Tetragonal TlAlH4 from first principles

This crystal was derived from RbAlH4 (I-4m2; itself a randomly generated crystal) by replacing Rb by Tl.

The geometry is from PBE (GPAW, 550 eV cutoff) under symmetry constraints. Single-point runs followed with the hybrid HSE06@PBE (GPAW). Values from the machine-learned potential MACE-MPA-0 follow a separate relaxation.

Computing times, on virtual CPUs of a shared server
Method | k-points | One run
PBE (GPAW) | 7×7×7 | 42 s on 2 CPUs
rSCAN (VASP) | 7×7×7 | not given
HSE06@PBE (GPAW) | 4×4×4 | 34 s on 2 CPUs
MACE-MPA-0 | n/a | under 1 s on 1 CPU
One run is the wall time to compute the 6-atom cell from scratch, at fixed geometry with those k-points, plus any analysis of its bands, orbitals and charges, which differs between methods.

A machine-learned potential finds that this structure, once disturbed, distorts and gains at least 32 meV per atom. The HSE06@PBE k-mesh misses a band edge, which was reached by a step of 0.14 eV along the PBE bands. Spin-orbit coupling is left out of the properties listed below, though the crystal holds Tl. In PBE, the conduction edge lies off the points of symmetry and was only roughly located, which at times puts the electron mass 10% or more off.

data_TlAlH4
_symmetry_space_group_name_H-M 'I-4m2'
_symmetry_Int_Tables_number 119
_cell_length_a 6.795
_cell_length_b 6.795
_cell_length_c 3.997
_cell_angle_alpha 90
_cell_angle_beta 90
_cell_angle_gamma 90
loop_
_atom_site_label
_atom_site_fract_x
_atom_site_fract_y
_atom_site_fract_z
H1 0.2024 0 0.2741
Al1 0 0 0.5
Tl1 0 0.5 0.25

Property | Method and value
Band gap (eV) | PBE gives 2.31, HSE06@PBE gives 3.17
Formation energy (eV/atom) | PBE gives 0.149, MACE-MPA-0 gives 0.089
Volume per atom (Å³) | PBE gives 15.38, MACE-MPA-0 gives 14.98
Harmonic-mean electron mass (m_e) | PBE gives 0.439
Harmonic-mean hole mass (m_e) | PBE gives 0.98

In PBE the gap is indirect; the valence edge is mainly H s; the conduction edge is mainly Tl p.

At 0 K, MACE-MPA-0 finds it unstable, with imaginary vibration at the zone centre (down to 286i cm⁻¹). In PBE it is unstable against its elements.